Relaxed crystal structures

CdHSBr (P63mc), relaxed in HSE06+D3:
{"group": "P6_3mc", "cell": {"a": 4.078, "c": 11.709}, "sites": [["Cd", "2b", "1/3", "2/3", 0], ["H", "2a", 0, 0, 0.2063], ["S", "2a", 0, 0, 0.0916], ["Br", "2b", "1/3", "2/3", 0.3551]]}

CdS (P63/mmc), relaxed in HSE06+D3:
{"group": "P6_3/mmc", "cell": {"a": 4.354, "c": 5.673}, "sites": [["Cd", "2c", "1/3", "2/3", 0.25], ["S", "2d", "1/3", "2/3", 0.75]]}

CdS (R-3m), relaxed in HSE06+D3:
{"group": "R-3m", "cell": {"a": 4.25, "c": 18.253}, "sites": [["Cd", "6c", 0, 0, 0.1029], ["S", "6c", 0, 0, 0.2538]]}

Cd5S4Br2 (P-4m2), relaxed in HSE06+D3:
{"group": "P-4m2", "cell": {"a": 4.108, "c": 17.321}, "sites": [["Cd", "1a", 0, 0, 0], ["Cd", "2f", 0.5, 0.5, 0.1677], ["Cd", "2e", 0, 0, 0.3354], ["S", "2g", 0, 0.5, 0.0838], ["S", "2g", 0, 0.5, 0.7483], ["Br", "2g", 0, 0.5, 0.4277]]}

CdS (Fm-3m), relaxed in HSE06+D3:
{"group": "Fm-3m", "cell": {"a": 5.377}, "sites": [["Cd", "4a", 0, 0, 0], ["S", "4b", 0.5, 0.5, 0.5]]}

Cd3S2Br2 (R-3m), relaxed in HSE06+D3:
{"group": "R-3m", "cell": {"a": 3.853, "c": 37.367}, "sites": [["Cd", "3a", 0, 0, 0], ["Cd", "6c", 0, 0, 0.2511], ["S", "6c", 0, 0, 0.3744], ["Br", "6c", 0, 0, 0.1253]]}

CdS (P3m1), relaxed in HSE06+D3:
{"group": "P3m1", "cell": {"a": 4.069, "c": 20.051}, "sites": [["S", "1a", 0, 0, 0], ["Cd", "1b", "1/3", "2/3", 0.0513], ["S", "1b", "1/3", "2/3", 0.1756], ["Cd", "1c", "2/3", "1/3", 0.2193], ["S", "1c", "2/3", "1/3", 0.3442], ["Cd", "1a", 0, 0, 0.3881], ["S", "1a", 0, 0, 0.5131], ["Cd", "1b", "1/3", "2/3", 0.557], ["S", "1b", "1/3", "2/3", 0.6819], ["Cd", "1c", "2/3", "1/3", 0.726], ["S", "1c", "2/3", "1/3", 0.8509], ["Cd", "1b", "1/3", "2/3", 0.8949]]}

CdS (P3m1), relaxed in HSE06+D3:
{"group": "P3m1", "cell": {"a": 4.053, "c": 20.366}, "sites": [["S", "1a", 0, 0, 0], ["Cd", "1c", "2/3", "1/3", 0.0487], ["S", "1c", "2/3", "1/3", 0.1715], ["Cd", "1a", 0, 0, 0.2147], ["S", "1a", 0, 0, 0.3379], ["Cd", "1b", "1/3", "2/3", 0.3814], ["S", "1b", "1/3", "2/3", 0.5046], ["Cd", "1c", "2/3", "1/3", 0.5481], ["S", "1c", "2/3", "1/3", 0.6713], ["Cd", "1a", 0, 0, 0.715], ["S", "1a", 0, 0, 0.8383], ["Cd", "1b", "1/3", "2/3", 0.887]]}

CdS (R3m), relaxed in HSE06+D3:
{"group": "R3m", "cell": {"a": 4.072, "c": 59.803}, "sites": [["S", "3a", 0, 0, 0], ["Cd", "3a", 0, 0, 0.6833], ["S", "3a", 0, 0, 0.725], ["Cd", "3a", 0, 0, 0.4063], ["S", "3a", 0, 0, 0.4482], ["Cd", "3a", 0, 0, 0.1295], ["S", "3a", 0, 0, 0.1714], ["Cd", "3a", 0, 0, 0.8527], ["S", "3a", 0, 0, 0.8946], ["Cd", "3a", 0, 0, 0.576], ["S", "3a", 0, 0, 0.6178], ["Cd", "3a", 0, 0, 0.2996]]}

CdS (P3m1), relaxed in optB86b-vdW:
{"group": "P3m1", "cell": {"a": 4.096, "c": 20.596}, "sites": [["S", "1a", 0, 0, 0], ["Cd", "1c", "2/3", "1/3", 0.0487], ["S", "1c", "2/3", "1/3", 0.1717], ["Cd", "1a", 0, 0, 0.2148], ["S", "1a", 0, 0, 0.338], ["Cd", "1b", "1/3", "2/3", 0.3814], ["S", "1b", "1/3", "2/3", 0.5046], ["Cd", "1c", "2/3", "1/3", 0.548], ["S", "1c", "2/3", "1/3", 0.6712], ["Cd", "1a", 0, 0, 0.7149], ["S", "1a", 0, 0, 0.8382], ["Cd", "1b", "1/3", "2/3", 0.8871]]}

CdS (P63mc), relaxed in optB86b-vdW:
{"group": "P6_3mc", "cell": {"a": 4.157, "c": 6.769}, "sites": [["Cd", "2b", "1/3", "2/3", 0], ["S", "2b", "1/3", "2/3", 0.3761]]}
